Relaxed structures: In0.1875Al0.0625Ga0.75As/Al0.125Ga0.875As0.5625Sb0.4375 on GaAs(001)

Each layer is strained to the substrate's lattice, and an alloy is one quasirandom cell.

Bulk Al0.125Ga0.875As0.5625Sb0.4375, strained in its (001) plane (2 Al, 9 As, 14 Ga and 7 Sb atoms), relaxed in r2SCAN+rVV10:
32
Lattice="7.9917 0 0 0 7.9917 0 0 0 12.062" pbc="T T T"
Al 0.116 7.879 0.746
Ga 0.026 4.087 0.826
Ga 3.877 0.006 0.862
Ga 3.986 3.999 0.945
As 1.968 4.026 2.316
As 6.035 4.04 2.315
As 1.954 7.957 2.325
Sb 6.02 7.967 2.304
Ga 1.908 2.001 3.678
Ga 6.102 2.092 3.787
Ga 1.992 5.986 3.783
Al 5.99 5.906 3.899
As 0.054 2.013 5.245
Sb 3.962 2.013 5.258
As 0.039 5.981 5.252
As 3.947 5.976 5.256
Ga 0.078 0 6.661
Ga 0.095 3.997 6.675
Ga 3.887 4.101 6.785
Ga 3.904 7.885 6.765
As 1.956 4.03 8.228
Sb 6.019 4.034 8.249
As 1.958 7.957 8.228
Sb 6.02 7.952 8.254
Ga 1.991 2.014 9.596
Ga 1.912 5.976 9.71
Ga 5.982 1.999 9.807
Ga 6.111 5.992 9.925
Sb 0.056 2.013 11.315
Sb 3.926 2.023 11.331
As 0.078 5.97 11.329
Sb 3.953 5.977 11.339

A superlattice of the two layers (5 Al, 39 As, 38 Ga, 5 In and 9 Sb atoms), relaxed in r2SCAN:
96
Lattice="7.9917 0 0 0 7.9917 0 0 0 35.5341" pbc="T T T"
In 0.02 0.017 0.643
Ga 0.051 3.978 0.667
Ga 3.952 4.043 0.71
Ga 3.973 7.935 0.721
As 5.996 3.919 2.036
As 5.917 0.08 2.158
As 2.007 4.005 2.176
As 2.07 7.973 2.252
Ga 2.033 2.018 3.625
Ga 5.951 2.039 3.596
In 5.986 5.957 3.632
Ga 2.025 5.966 3.657
As 7.981 2.092 4.984
As 3.999 2.012 5.104
As 0.097 5.897 5.115
As 3.92 5.991 5.192
In 0.009 0.032 6.569
Ga 3.983 0.021 6.578
Al 0.015 3.964 6.56
Ga 3.983 3.983 6.566
As 2.01 3.975 7.996
As 5.983 3.99 7.977
As 2.089 0.011 8.108
As 5.901 0.002 8.088
Ga 2.035 2.03 9.463
Ga 5.952 2.029 9.459
Ga 2.035 5.955 9.459
Ga 5.955 5.959 9.456
As 0.007 2.08 10.804
As 7.99 5.909 10.822
As 3.983 2.016 10.925
As 3.997 5.98 10.947
Ga 0.01 3.982 12.319
In 0.025 0.01 12.354
Ga 3.976 0.02 12.358
Ga 3.993 3.981 12.366
As 6.006 3.914 13.741
As 5.901 0.101 13.828
As 1.995 3.995 13.783
As 2.095 0 13.92
Ga 2.012 2.049 15.276
Ga 5.977 2.031 15.298
Ga 2.034 5.943 15.274
In 5.967 5.98 15.299
As 0.013 2.025 16.705
As 3.98 2.051 16.743
As 0.111 5.973 16.757
As 3.894 5.959 16.842
Al 0.104 0.005 18.092
Ga 3.894 0.035 18.148
Ga 0.015 3.998 18.195
Ga 3.984 3.977 18.268
As 1.971 0.008 19.639
Sb 6.008 7.978 19.644
As 1.974 3.988 19.659
As 6.019 4.018 19.666
Ga 1.936 1.996 21.053
Ga 6.087 2.085 21.149
Ga 1.988 5.993 21.08
Al 5.989 5.904 21.226
As 0.055 2.011 22.59
Sb 3.971 2.01 22.643
As 0.043 5.982 22.578
As 3.939 5.975 22.583
Ga 0.089 4 24.019
Ga 0.072 7.988 24.002
Ga 3.885 4.113 24.141
Ga 3.901 7.87 24.119
As 1.95 4.034 25.582
Sb 6.019 4.039 25.61
Sb 6.022 7.946 25.607
As 1.949 7.954 25.576
Ga 1.986 2.01 26.95
Ga 1.914 5.98 27.066
Ga 5.982 1.994 27.166
Ga 6.12 5.995 27.289
Sb 0.058 2.008 28.687
Sb 3.92 2.009 28.691
As 0.086 5.971 28.695
Sb 3.955 5.991 28.694
Al 0.122 7.87 30.188
Ga 3.871 0.001 30.311
Ga 3.982 4.004 30.343
Ga 0.032 4.092 30.259
As 1.988 4.039 31.744
As 6.016 4.051 31.716
Sb 6.025 7.958 31.746
As 1.948 7.937 31.79
Ga 1.91 2.014 33.1
Ga 6.096 2.113 33.189
Al 5.971 5.887 33.336
Ga 2.013 5.964 33.275
As 0.043 2.106 34.637
Sb 3.966 2.001 34.669
As 0.012 5.883 34.687
As 3.978 5.98 34.775
